Relaxed surfaces of N13RbHf6Na2Al4 (P-3m1)

Miller indices refer to the conventional cell with roughly a = 3.2 Å, c = 35.7 Å. A slab's termination, or an adsorbate's site, needn't be the most stable one. Unless it was free, the lattice is the bulk crystal's, which may come from another functional.

A (0001) slab (8 Al, 12 Hf, 26 N, 4 Na and 2 Rb atoms), relaxed in r2SCAN+rVV10:
52
Lattice="3.2176 0 0 0 5.5731 0 0 0 51.4949" pbc="T T F"
Rb 0 0.089 8.21
N 1.609 4.669 10.319
N 0 1.838 10.406
Al 0 3.696 10.78
Al 1.609 0.949 10.87
N 0 3.722 12.748
N 1.609 0.926 12.798
Al 0 1.866 13.165
Al 1.609 4.639 13.172
N 0 1.865 15.115
N 1.609 4.639 15.116
Hf 1.609 0.929 16.025
Hf 0 3.716 16.041
N 0 0.002 17.461
N 1.609 2.786 17.464
Hf 0 1.859 18.882
Hf 1.609 4.646 18.884
N 1.609 0.929 19.861
N 0 3.716 19.861
Na 0 0.001 21.605
Na 1.609 2.787 21.605
N 0 1.858 23.349
N 1.609 4.645 23.349
Hf 1.609 0.929 24.327
Hf 0 3.715 24.327
N 0 0 25.747
N 1.609 2.787 25.747
Hf 0 1.858 27.168
Hf 1.609 4.645 27.168
N 1.609 0.929 28.146
N 0 3.715 28.146
Na 0 0 29.89
Na 1.609 2.786 29.89
N 0 1.857 31.633
N 1.609 4.643 31.634
Hf 1.609 0.928 32.612
Hf 0 3.713 32.611
N 0 0 34.031
N 1.609 2.784 34.034
Hf 0 1.857 35.47
Hf 1.609 4.643 35.454
N 1.609 0.922 36.38
N 0 3.72 36.379
Al 1.609 0.921 38.33
Al 0 3.721 38.323
N 0 1.86 38.697
N 1.609 4.638 38.747
Al 0 1.837 40.625
Al 1.609 4.664 40.715
N 1.609 0.949 41.089
N 0 3.691 41.176
Rb 1.609 2.698 43.285

A (01-13) slab (16 Al, 24 Hf, 52 N, 8 Na and 4 Rb atoms), relaxed in r2SCAN+rVV10 with the first 46 atoms held:
104
Lattice="3.2176 0 0 -1.6088 36.5634 0 0 0 28.4526" pbc="T T F"
N 0 35.926 11.923
Al 1.609 14.738 12.128
Hf 1.609 6.47 12.162
N 1.609 29.984 12.364
Hf 0 0.958 12.502
N 0 25.151 12.545
N 1.609 12.848 12.572
N 0 8.065 12.741
N 0 15.434 12.919
Na 0 31.894 12.87
Al 0 23.256 12.99
N 1.609 2.123 13.183
Hf 1.609 26.257 13.24
Hf 1.609 9.669 13.319
Rb 1.609 17.963 13.279
N 1.609 33.804 13.375
Al 0 12.67 13.568
N 0 20.492 13.639
Na 0 4.033 13.689
N 0 27.861 13.817
N 0 10.775 14.013
N 1.609 23.078 13.986
Hf 0 34.968 14.056
N 1.609 5.943 14.194
Al 1.609 21.189 14.43
Hf 1.609 29.456 14.396
N 0 0 14.636
Al 0 15.375 14.841
Hf 0 7.107 14.875
N 0 30.621 15.077
Hf 1.609 1.595 15.215
N 0 13.485 15.285
N 1.609 25.788 15.258
N 1.609 8.702 15.454
N 1.609 16.071 15.632
Na 1.609 32.531 15.583
Al 1.609 23.894 15.703
N 0 2.76 15.896
Hf 0 10.306 16.032
Rb 0 18.6 15.992
Hf 0 26.894 15.952
N 0 34.441 16.088
Al 1.609 13.307 16.281
Na 1.609 4.67 16.401
N 1.609 21.13 16.352
N 1.609 28.498 16.53
N 1.609 32.562 8.105
Na 0 3.047 8.225
Hf 0 33.571 8.615
N 1.609 4.713 8.838
N 1.609 35.319 9.354
Hf 0 5.786 9.472
N 1.609 24.233 9.696
Hf 1.609 0.093 9.936
Al 0 14.147 9.871
Rb 0 17.726 9.861
N 0 12.364 10.036
Na 1.609 31.274 10.042
N 1.609 7.475 10.099
N 1.609 15.02 10.192
N 0 1.442 10.456
Al 1.609 22.43 10.453
Hf 0 25.144 10.485
Hf 0 8.857 10.708
N 0 33.069 10.7
N 1.609 20.415 10.821
Na 1.609 3.35 10.946
Al 1.609 11.967 10.861
N 1.609 27.244 11.203
N 1.609 10.082 11.263
N 0 22.63 11.308
Hf 1.609 34.214 11.313
N 0 5.307 11.486
Al 0 20.699 11.734
Hf 0 28.576 11.817
N 0 23.668 16.638
Hf 1.609 35.796 16.616
N 1.609 11.439 16.662
N 0 6.734 16.89
Al 0 21.758 17.058
Hf 0 30.197 17.145
N 1.609 0.518 17.229
Hf 1.609 7.978 17.492
Al 1.609 15.875 17.545
N 1.609 31.343 17.758
N 1.609 13.967 17.943
Hf 0 2.304 17.952
N 0 26.459 17.976
N 0 9.404 18.073
Al 0 24.56 18.368
Na 0 33.142 18.424
N 1.609 3.265 18.511
N 0 16.176 18.451
Hf 1.609 27.742 18.536
Hf 1.609 11.355 18.74
Al 0 14.106 18.802
N 0 21.472 18.999
N 0 29.087 19.105
N 1.609 24.131 19.167
Al 1.609 22.344 19.314
N 0 12.298 19.515
Rb 1.609 18.746 19.486
Hf 1.609 30.839 19.844
N 0 31.846 20.351

A (01-11) slab (16 Al, 24 Hf, 52 N, 8 Na and 4 Rb atoms), relaxed in r2SCAN+rVV10 with the first 50 atoms held:
104
Lattice="3.2176 0 0 -1.6088 35.7038 0 0 0 29.6992" pbc="T T F"
Hf 1.609 26.164 12.225
N 0 13.23 12.306
N 1.609 0.217 12.393
N 1.609 22.909 12.48
Hf 0 9.974 12.561
Al 1.609 20.974 12.631
Na 0 31.792 12.716
N 0 6.158 12.859
N 1.609 15.733 13.042
N 0 27.662 13.039
Hf 0 1.706 13.208
Al 1.609 12.902 13.263
N 1.609 10.962 13.415
N 1.609 33.603 13.506
Hf 1.609 7.206 13.709
Rb 0 18.178 13.782
Hf 1.609 29.151 13.855
N 1.609 2.754 14.058
N 1.609 25.394 14.149
Al 1.609 23.454 14.301
Hf 0 34.65 14.356
N 0 8.694 14.524
N 1.609 20.623 14.522
N 0 30.198 14.704
Na 0 4.565 14.848
Al 1.609 15.383 14.932
Hf 0 26.382 15.003
N 1.609 13.447 15.084
N 0 0.435 15.171
Hf 1.609 10.192 15.339
N 0 23.127 15.258
Al 0 21.191 15.409
Na 1.609 32.009 15.494
N 1.609 6.376 15.638
N 0 15.95 15.82
N 1.609 27.879 15.818
Hf 1.609 1.924 15.986
Al 0 13.12 16.041
N 0 11.18 16.193
N 0 33.82 16.284
Hf 0 7.423 16.487
Rb 1.609 18.396 16.56
Hf 0 29.368 16.633
N 0 2.971 16.836
N 0 25.612 16.927
Al 0 23.671 17.079
Hf 1.609 34.867 17.134
N 1.609 8.912 17.302
N 0 20.841 17.3
N 1.609 30.415 17.482
N 1.609 33.182 8.105
N 1.609 24.786 8.396
Hf 0 34.101 8.769
Al 1.609 22.96 8.954
N 1.609 21.03 9.067
Hf 0 25.462 9.383
Na 1.609 31.614 9.826
N 1.609 35.691 9.757
Al 0 21.153 9.939
N 0 23.11 9.877
Rb 1.609 18.422 10.066
N 1.609 6.213 10.156
N 1.609 27.363 10.355
Hf 1.609 1.263 10.547
N 0 33.276 10.75
Hf 0 7.031 10.925
Hf 0 28.62 11.14
N 0 2.433 11.282
N 0 25.195 11.486
Hf 1.609 34.338 11.522
Na 1.609 4.349 11.702
N 0 20.411 11.726
Al 0 23.369 11.685
N 1.609 29.869 11.847
N 1.609 8.666 11.871
Al 0 14.992 12.517
Na 1.609 4.793 17.665
Al 0 15.652 17.716
Hf 1.609 26.753 17.703
N 0 13.747 17.785
Al 1.609 21.557 17.803
N 1.609 0.538 17.878
N 1.609 23.309 17.912
Hf 0 10.45 18.146
N 0 6.708 18.528
N 0 27.979 18.458
Na 0 32.061 18.517
Al 1.609 13.279 18.615
N 1.609 16.216 18.618
Hf 0 2.119 18.731
N 1.609 11.45 18.841
Hf 1.609 7.965 19.204
Hf 1.609 29.571 19.445
N 1.609 3.102 19.528
N 0 9.262 19.988
N 0 30.441 20.163
Na 0 4.641 20.332
Rb 0 18.224 20.254
N 1.609 13.528 20.431
Al 1.609 15.484 20.402
Hf 1.609 11.173 20.941
N 0 15.6 21.273
Al 0 13.672 21.361
N 0 11.853 21.93

A (01-13) slab (16 Al, 24 Hf, 52 N, 8 Na and 4 Rb atoms), relaxed in r2SCAN+rVV10 with the first 61 atoms held:
104
Lattice="3.2176 0 0 -1.6088 36.5634 0 0 0 30.9317" pbc="T T F"
Hf 0 34.968 12.174
N 1.609 5.943 12.312
Al 1.609 21.189 12.547
Hf 1.609 29.456 12.514
N 0 0 12.753
Hf 0 7.107 12.992
Al 0 15.375 12.959
N 0 30.621 13.195
Hf 1.609 1.595 13.333
N 0 13.485 13.403
N 1.609 25.788 13.375
N 1.609 8.702 13.572
N 1.609 16.071 13.749
Na 1.609 32.531 13.7
Al 1.609 23.894 13.82
N 0 2.76 14.013
Hf 0 10.306 14.149
Rb 0 18.6 14.109
Hf 0 26.894 14.07
N 0 34.441 14.206
Al 1.609 13.307 14.399
Na 1.609 4.67 14.519
N 1.609 21.13 14.47
N 1.609 28.498 14.647
N 1.609 11.412 14.843
N 0 23.716 14.816
Hf 1.609 35.605 14.886
N 0 6.58 15.024
Hf 0 30.094 15.227
Al 0 21.826 15.26
N 1.609 0.637 15.466
Hf 1.609 7.744 15.705
Al 1.609 16.012 15.671
N 1.609 31.258 15.907
Hf 0 2.232 16.045
N 1.609 14.122 16.115
N 0 26.425 16.088
N 0 9.339 16.284
Na 0 33.168 16.413
N 0 16.708 16.462
Al 0 24.531 16.533
N 1.609 3.397 16.726
Rb 1.609 19.237 16.822
Hf 1.609 27.531 16.783
Hf 1.609 10.943 16.862
N 1.609 35.078 16.918
Al 0 13.944 17.111
Na 0 5.307 17.231
N 0 21.767 17.182
N 0 29.135 17.36
N 1.609 24.353 17.529
N 0 12.049 17.556
Hf 0 36.242 17.599
N 1.609 7.217 17.737
Hf 1.609 30.731 17.939
Al 1.609 22.463 17.973
N 0 1.274 18.179
Hf 0 8.381 18.418
Al 0 16.649 18.384
N 0 31.895 18.62
Hf 1.609 2.87 18.758
N 1.609 24.272 7.765
Na 1.609 31.553 8.337
Al 1.609 22.558 8.611
Hf 0 25.066 8.66
N 0 33.197 8.856
N 1.609 20.686 8.994
N 1.609 27.128 9.331
N 0 22.867 9.508
Hf 1.609 34.297 9.496
Al 0 20.924 9.845
Hf 0 28.506 9.911
N 0 35.945 10.116
Rb 1.609 18.228 10.423
N 1.609 29.865 10.394
Hf 0 0.811 10.763
N 0 25.133 10.782
Na 0 31.857 10.963
N 1.609 2.039 11.279
Al 0 23.35 11.283
Hf 1.609 26.207 11.326
N 1.609 33.79 11.502
Na 0 4.24 11.657
N 0 20.527 11.716
N 0 27.874 11.917
N 1.609 23.054 12.176
N 0 14.792 18.746
N 1.609 9.962 18.999
N 1.609 17.336 19.199
N 0 3.957 19.378
Hf 0 11.58 19.617
Al 1.609 14.452 19.64
Na 1.609 5.788 20.085
N 1.609 12.682 20.136
N 0 7.987 20.478
Rb 0 19.568 20.592
Hf 1.609 9.257 21.024
Al 1.609 16.886 21.07
N 1.609 14.967 21.398
N 0 10.695 21.597
N 0 17.133 21.923
Hf 1.609 12.697 22.255
Al 0 15.237 22.299
N 0 13.526 23.127

A (01-12) slab (16 Al, 24 Hf, 52 N, 8 Na and 4 Rb atoms), relaxed in r2SCAN+rVV10 with the first 58 atoms held:
104
Lattice="3.2176 0 0 0 36.0285 0 0 0 30.0464" pbc="T T F"
N 0 27.844 12.175
N 1.609 33.803 12.182
Al 0 15.316 12.256
Al 1.609 21.144 12.284
N 0 2.657 12.358
N 1.609 8.616 12.365
N 0 13.398 12.557
Hf 1.609 29.391 12.873
Hf 0 34.912 12.949
Na 1.609 4.524 13.006
Hf 0 10.172 13.062
N 1.609 15.95 13.097
Al 1.609 13.145 13.536
N 1.609 25.668 13.456
N 1.609 0.431 13.647
Rb 0 18.445 13.647
N 0 30.501 13.64
N 0 6.39 13.654
N 1.609 11.223 13.837
Al 1.609 23.745 13.757
N 1.609 20.94 14.196
Hf 0 26.719 14.232
Hf 0 1.978 14.345
Na 1.609 32.367 14.287
Hf 1.609 7.5 14.42
N 0 23.493 14.737
N 1.609 28.275 14.928
N 0 34.234 14.935
Al 1.609 15.747 15.009
Al 0 21.575 15.037
N 1.609 3.088 15.111
N 0 9.047 15.118
N 1.609 13.829 15.31
Hf 0 29.822 15.626
Hf 1.609 35.343 15.702
Na 0 4.955 15.759
Hf 1.609 10.603 15.815
N 0 16.381 15.85
N 0 26.099 16.209
Al 0 13.576 16.289
N 0 0.862 16.4
N 1.609 6.821 16.407
Rb 1.609 18.876 16.4
N 1.609 30.932 16.393
Al 0 24.176 16.51
N 0 11.654 16.59
N 0 21.371 16.949
Hf 1.609 27.15 16.985
Na 0 32.798 17.04
Hf 1.609 2.409 17.098
Hf 0 7.931 17.173
N 1.609 23.924 17.49
N 0 28.706 17.681
N 1.609 34.665 17.688
Al 0 16.178 17.762
Al 1.609 22.006 17.79
N 0 3.519 17.864
N 1.609 9.478 17.871
N 1.609 24.576 7.748
Al 1.609 22.802 8.461
N 1.609 20.907 8.703
Hf 0 25.3 8.699
Na 1.609 31.807 8.883
N 0 23.042 9.379
N 1.609 27.31 9.529
N 0 33.436 9.513
Al 0 21.081 9.571
Rb 1.609 18.342 9.909
Hf 0 28.628 10.214
Hf 1.609 34.478 10.224
N 0 25.206 10.818
N 1.609 29.963 10.787
N 0 0.068 10.994
N 1.609 6.051 10.989
Al 0 23.391 11.185
N 0 20.546 11.407
Hf 1.609 26.231 11.451
Na 0 31.891 11.506
Hf 0 6.99 11.636
Hf 1.609 1.448 11.715
N 1.609 23.031 12.054
N 0 14.29 17.992
Hf 0 35.873 18.331
Hf 1.609 30.331 18.41
Na 1.609 5.43 18.54
Hf 0 11.091 18.595
N 1.609 16.775 18.639
Al 1.609 13.931 18.861
N 1.609 1.225 19.052
N 0 31.27 19.057
N 1.609 12.115 19.228
N 0 7.359 19.259
Hf 0 2.844 19.822
Hf 1.609 8.694 19.833
Rb 0 18.98 20.137
N 1.609 3.885 20.534
N 0 10.011 20.518
Al 1.609 16.241 20.476
N 1.609 14.279 20.667
Na 0 5.515 21.163
Hf 1.609 12.022 21.347
N 0 16.415 21.344
Al 0 14.519 21.585
N 0 12.746 22.298

A (10-10) slab (16 Al, 24 Hf, 52 N, 8 Na and 4 Rb atoms), relaxed in r2SCAN+rVV10 with the first 52 atoms held:
104
Lattice="3.2176 0 0 0 35.5949 0 0 0 27.975" pbc="T T F"
N 1.609 2.398 11.665
Hf 1.609 6.864 11.665
N 1.609 10.632 11.665
Al 1.609 12.578 11.665
N 1.609 15.417 11.665
Al 1.609 20.674 11.665
N 1.609 22.616 11.665
Hf 1.609 25.881 11.665
N 1.609 29.709 11.665
Hf 1.609 34.174 11.665
N 0 0 12.594
Na 0 4.142 12.594
N 0 8.285 12.594
Rb 0 17.797 12.594
N 0 27.31 12.594
Na 0 31.453 12.594
Hf 1.609 1.421 13.523
N 1.609 5.886 13.523
Hf 1.609 9.714 13.523
N 1.609 12.979 13.523
Al 1.609 14.921 13.523
N 1.609 20.177 13.523
Al 1.609 23.017 13.523
N 1.609 24.963 13.523
Hf 1.609 28.731 13.523
N 1.609 33.196 13.523
N 0 2.398 14.452
Hf 0 6.864 14.452
N 0 10.632 14.452
Al 0 12.578 14.452
N 0 15.417 14.452
Al 0 20.674 14.452
N 0 22.616 14.452
Hf 0 25.881 14.452
N 0 29.709 14.452
Hf 0 34.174 14.452
N 1.609 0 15.381
Na 1.609 4.142 15.381
N 1.609 8.285 15.381
Rb 1.609 17.797 15.381
N 1.609 27.31 15.381
Na 1.609 31.453 15.381
Hf 0 1.421 16.31
N 0 5.886 16.31
Hf 0 9.714 16.31
N 0 12.979 16.31
Al 0 14.921 16.31
N 0 20.177 16.31
Al 0 23.017 16.31
N 0 24.963 16.31
Hf 0 28.731 16.31
N 0 33.196 16.31
N 1.609 24.822 7.746
N 1.609 5.926 8.149
N 1.609 21.016 8.113
Al 1.609 22.951 8.156
N 1.609 33.222 8.157
Hf 0 25.422 8.776
Hf 0 6.799 8.865
Rb 1.609 18.335 8.927
Hf 0 34.102 8.858
Al 0 21.069 8.992
N 0 23.026 9.082
Na 1.609 4.265 9.746
Na 1.609 31.566 9.756
N 1.609 27.286 9.938
N 1.609 0.085 9.955
N 1.609 8.371 9.954
N 0 20.186 10.715
Hf 0 1.201 10.843
N 0 5.874 10.791
Hf 0 9.535 10.797
N 0 24.98 10.839
Hf 0 28.465 10.815
N 0 33.189 10.792
N 0 13.009 10.865
Al 0 23.141 10.907
Al 0 14.743 11.114
Al 1.609 20.852 16.861
N 1.609 10.615 17.136
Al 1.609 12.454 17.068
N 1.609 22.586 17.11
Hf 1.609 34.394 17.132
N 1.609 2.406 17.183
Hf 1.609 7.13 17.16
Hf 1.609 26.06 17.178
N 1.609 29.721 17.184
N 1.609 15.409 17.26
N 0 8.309 18.037
N 0 27.224 18.021
N 0 35.51 18.02
Na 0 4.029 18.219
Na 0 31.33 18.229
N 1.609 12.569 18.893
Al 1.609 14.526 18.983
Rb 0 17.26 19.048
Hf 1.609 1.493 19.117
Hf 1.609 28.796 19.11
Hf 1.609 10.173 19.199
N 0 2.373 19.818
Al 0 12.644 19.819
N 0 29.669 19.826
N 0 14.579 19.862
N 0 10.773 20.229

A (10-11) slab (16 Al, 24 Hf, 52 N, 8 Na and 4 Rb atoms), relaxed in r2SCAN+rVV10 with the first 46 atoms held:
104
Lattice="3.2176 0 0 1.6088 35.7038 0 0 0 29.3286" pbc="T T F"
Hf 3.218 6.263 12.377
Na 3.218 30.922 12.444
N 1.609 19.608 12.49
N 3.218 10.02 12.671
Al 1.609 22.439 12.712
Al 3.218 11.96 12.823
N 3.218 35.051 12.767
N 1.609 24.379 12.863
N 3.218 14.79 13.045
Na 1.609 3.477 13.091
Hf 1.609 28.136 13.158
N 1.609 7.607 13.414
Al 3.218 20.031 13.455
N 1.609 32.588 13.506
N 3.218 21.967 13.606
Hf 3.218 0.691 13.804
Hf 3.218 25.222 13.861
N 3.218 5.143 14.153
Rb 1.609 17.091 14.156
N 3.218 29.038 14.16
Hf 3.218 8.96 14.451
Hf 3.218 33.49 14.508
N 3.218 12.215 14.706
N 1.609 1.594 14.806
Al 3.218 14.15 14.858
N 1.609 26.574 14.899
Hf 1.609 6.046 15.155
Na 1.609 30.704 15.222
N 3.218 19.391 15.268
N 1.609 9.802 15.449
Al 3.218 22.222 15.49
N 1.609 34.834 15.545
Al 1.609 11.742 15.601
N 3.218 24.162 15.642
N 1.609 14.573 15.823
Na 3.218 3.26 15.869
Hf 3.218 27.918 15.936
N 3.218 7.39 16.192
Al 1.609 19.814 16.233
N 3.218 32.37 16.284
N 1.609 21.749 16.384
Hf 1.609 0.474 16.582
Hf 1.609 25.004 16.639
N 1.609 4.926 16.931
Rb 3.218 16.873 16.934
N 1.609 28.821 16.938
N 1.609 32.956 8.109
N 3.218 5.609 8.791
Hf 3.218 33.768 8.887
Na 1.609 31.096 9.463
Hf 1.609 6.417 9.588
N 3.218 24.299 9.723
N 3.218 20.466 9.884
Al 3.218 22.39 9.985
N 1.609 35.218 10.131
Na 3.218 3.805 10.272
Hf 3.218 27.914 10.485
Rb 3.218 17.723 10.665
N 3.218 32.651 10.737
N 3.218 7.89 10.785
Al 1.609 20.467 10.769
Hf 1.609 24.805 10.803
N 1.609 22.439 10.908
Hf 1.609 0.601 11.11
N 1.609 29.036 11.096
N 1.609 5.338 11.421
Hf 1.609 33.571 11.646
Hf 1.609 9.001 11.725
N 3.218 1.754 11.973
N 1.609 12.446 12.052
N 3.218 26.796 12.088
Al 1.609 14.152 12.452
Hf 1.609 33.497 17.201
Hf 1.609 8.763 17.275
N 1.609 12.073 17.425
N 3.218 1.388 17.532
Al 1.609 13.974 17.641
N 3.218 26.34 17.557
Na 3.218 30.436 17.848
Hf 3.218 6.116 17.873
N 1.609 18.979 18.02
N 3.218 9.639 18.127
Al 3.218 11.494 18.174
N 3.218 34.553 18.166
Al 1.609 22.155 18.318
N 1.609 24.011 18.45
N 3.218 14.382 18.614
Al 3.218 19.761 18.579
Na 1.609 2.938 18.677
N 1.609 7.227 18.822
N 3.218 21.473 18.954
Hf 1.609 27.996 18.992
Hf 3.218 0.326 19.382
Hf 3.218 25.209 19.354
N 3.218 28.995 19.574
N 3.218 11.455 20.012
N 1.609 26.221 20.139
N 1.609 1.148 20.153
Hf 3.218 9.104 20.177
Al 3.218 13.428 20.274
Rb 1.609 16.23 20.431
Al 1.609 11.495 20.955
N 1.609 13.395 21.143
N 1.609 9.598 21.249

A (10-11) slab (16 Al, 24 Hf, 52 N, 8 Na and 4 Rb atoms), relaxed in r2SCAN+rVV10 with the first 46 atoms held:
104
Lattice="3.2176 0 0 1.6088 35.7038 0 0 0 29.3286" pbc="T T F"
Hf 3.218 6.263 12.377
Na 3.218 30.922 12.444
N 1.609 19.608 12.49
N 3.218 10.02 12.671
Al 1.609 22.439 12.712
Al 3.218 11.96 12.823
N 3.218 35.051 12.767
N 1.609 24.379 12.863
N 3.218 14.79 13.045
Na 1.609 3.477 13.091
Hf 1.609 28.136 13.158
N 1.609 7.607 13.414
Al 3.218 20.031 13.455
N 1.609 32.588 13.506
N 3.218 21.967 13.606
Hf 3.218 0.691 13.804
Hf 3.218 25.222 13.861
N 3.218 5.143 14.153
Rb 1.609 17.091 14.156
N 3.218 29.038 14.16
Hf 3.218 8.96 14.451
Hf 3.218 33.49 14.508
N 3.218 12.215 14.706
N 1.609 1.594 14.806
Al 3.218 14.15 14.858
N 1.609 26.574 14.899
Hf 1.609 6.046 15.155
Na 1.609 30.704 15.222
N 3.218 19.391 15.268
N 1.609 9.802 15.449
Al 3.218 22.222 15.49
N 1.609 34.834 15.545
Al 1.609 11.742 15.601
N 3.218 24.162 15.642
N 1.609 14.573 15.823
Na 3.218 3.26 15.869
Hf 3.218 27.918 15.936
N 3.218 7.39 16.192
Al 1.609 19.814 16.233
N 3.218 32.37 16.284
N 1.609 21.749 16.384
Hf 1.609 0.474 16.582
Hf 1.609 25.004 16.639
N 1.609 4.926 16.931
Rb 3.218 16.873 16.934
N 1.609 28.821 16.938
N 1.609 33.002 8.091
N 3.218 5.617 8.791
Hf 3.218 33.794 8.887
Na 1.609 31.104 9.411
Hf 1.609 6.419 9.588
N 3.218 24.246 9.712
N 3.218 20.438 9.885
Al 3.218 22.355 9.985
N 1.609 35.229 10.13
Na 3.218 3.808 10.274
Hf 3.218 28.004 10.503
Rb 3.218 17.711 10.661
N 3.218 32.665 10.724
N 3.218 7.891 10.785
Al 1.609 20.45 10.772
Hf 1.609 24.767 10.777
N 1.609 22.414 10.913
Hf 1.609 0.607 11.114
N 1.609 29.109 11.127
N 1.609 5.337 11.418
Hf 1.609 33.571 11.646
Hf 1.609 9.004 11.726
N 3.218 1.759 11.975
N 1.609 12.444 12.051
N 3.218 26.821 12.058
Al 1.609 14.152 12.452
Hf 1.609 33.493 17.2
Hf 1.609 8.764 17.276
N 1.609 12.072 17.425
N 3.218 1.389 17.533
Al 1.609 13.974 17.64
N 3.218 26.339 17.554
Hf 3.218 6.118 17.874
Na 3.218 30.423 17.852
N 1.609 18.977 18.022
N 3.218 9.64 18.128
Al 3.218 11.496 18.175
N 3.218 34.553 18.166
Al 1.609 22.16 18.319
N 1.609 24.014 18.444
N 3.218 14.379 18.614
Al 3.218 19.763 18.579
Na 1.609 2.94 18.673
N 1.609 7.227 18.822
N 3.218 21.474 18.954
Hf 1.609 27.996 18.997
Hf 3.218 25.205 19.348
Hf 3.218 0.324 19.381
N 3.218 28.98 19.581
N 3.218 11.456 20.013
N 1.609 26.216 20.137
N 1.609 1.141 20.153
Hf 3.218 9.109 20.179
Al 3.218 13.431 20.275
Rb 1.609 16.239 20.427
Al 1.609 11.498 20.957
N 1.609 13.396 21.144
N 1.609 9.6 21.251

A (10-12) slab (16 Al, 24 Hf, 52 N, 8 Na and 4 Rb atoms), relaxed in r2SCAN+rVV10:
104
Lattice="3.2176 0 0 0 36.0285 0 0 0 28.5717" pbc="T T F"
N 0 7.07 8.342
N 1.609 32.042 8.255
N 1.609 4.229 8.784
Hf 1.609 8.075 9.043
Hf 0 32.845 9.046
Hf 0 5.211 9.336
N 0 20.562 9.387
Na 1.609 30.163 9.606
Rb 0 17.579 9.671
Al 0 22.383 9.858
N 0 24.4 9.899
N 0 9.334 10.09
N 1.609 11.997 10.086
Al 1.609 20.354 10.26
N 1.609 34.288 10.268
Na 1.609 2.615 10.403
Al 0 11.211 10.542
Hf 0 26.885 10.498
Al 1.609 13.618 10.806
N 1.609 28.034 10.84
N 1.609 6.824 10.87
N 1.609 22.252 10.855
N 0 31.74 10.894
Hf 1.609 24.381 11.194
Hf 0 35.399 11.236
N 0 14.344 11.444
N 0 4.183 11.473
Hf 0 8.173 11.696
N 1.609 19.161 11.724
Hf 1.609 32.67 11.808
N 1.609 0.541 12.065
Hf 1.609 5.17 12.266
N 0 25.94 12.254
N 0 11.494 12.602
Na 0 29.976 12.556
Al 1.609 21.835 12.737
Rb 1.609 16.378 12.81
Al 0 19.363 12.801
N 1.609 8.95 12.865
N 0 34.152 12.899
Na 0 2.343 13.132
N 1.609 23.639 13.118
Al 0 13.343 13.174
Al 1.609 10.822 13.274
N 0 21.176 13.366
Hf 1.609 27.202 13.422
N 0 6.354 13.596
N 1.609 31.681 13.681
Hf 1.609 35.586 13.93
N 1.609 13.738 14.132
Hf 0 24.435 14.116
N 0 28.223 14.193
N 1.609 3.926 14.378
N 0 18.411 14.44
Hf 1.609 7.715 14.455
Hf 0 32.591 14.642
N 0 0.468 14.89
N 1.609 25.795 14.976
Hf 0 4.947 15.149
N 1.609 10.973 15.206
Al 0 21.327 15.298
Al 1.609 18.806 15.397
Na 1.609 29.806 15.44
N 0 8.51 15.454
N 0 23.199 15.706
N 1.609 34.026 15.672
Al 0 10.314 15.835
Al 1.609 12.786 15.771
Rb 0 15.771 15.762
Na 1.609 2.173 16.016
N 1.609 20.655 15.97
N 1.609 6.21 16.318
Hf 0 26.979 16.306
N 0 31.608 16.507
N 0 12.988 16.848
Hf 0 35.508 16.763
Hf 1.609 23.976 16.876
N 1.609 17.805 17.128
N 1.609 27.967 17.098
Hf 1.609 32.779 17.336
Hf 0 7.768 17.378
N 1.609 0.409 17.678
N 0 4.115 17.732
N 0 9.898 17.717
N 0 25.325 17.702
Al 0 18.532 17.766
Al 1.609 20.938 18.03
Hf 1.609 5.264 18.074
Na 0 29.534 18.168
Al 0 11.795 18.311
N 0 33.89 18.304
N 0 20.152 18.486
N 1.609 22.815 18.482
N 1.609 7.749 18.673
Al 1.609 9.767 18.713
Rb 1.609 14.57 18.9
Na 0 1.986 18.966
N 1.609 11.587 19.185
Hf 1.609 26.938 19.236
Hf 0 24.075 19.529
Hf 1.609 35.333 19.526
N 0 27.92 19.787
N 1.609 25.079 20.229
N 0 0.108 20.317
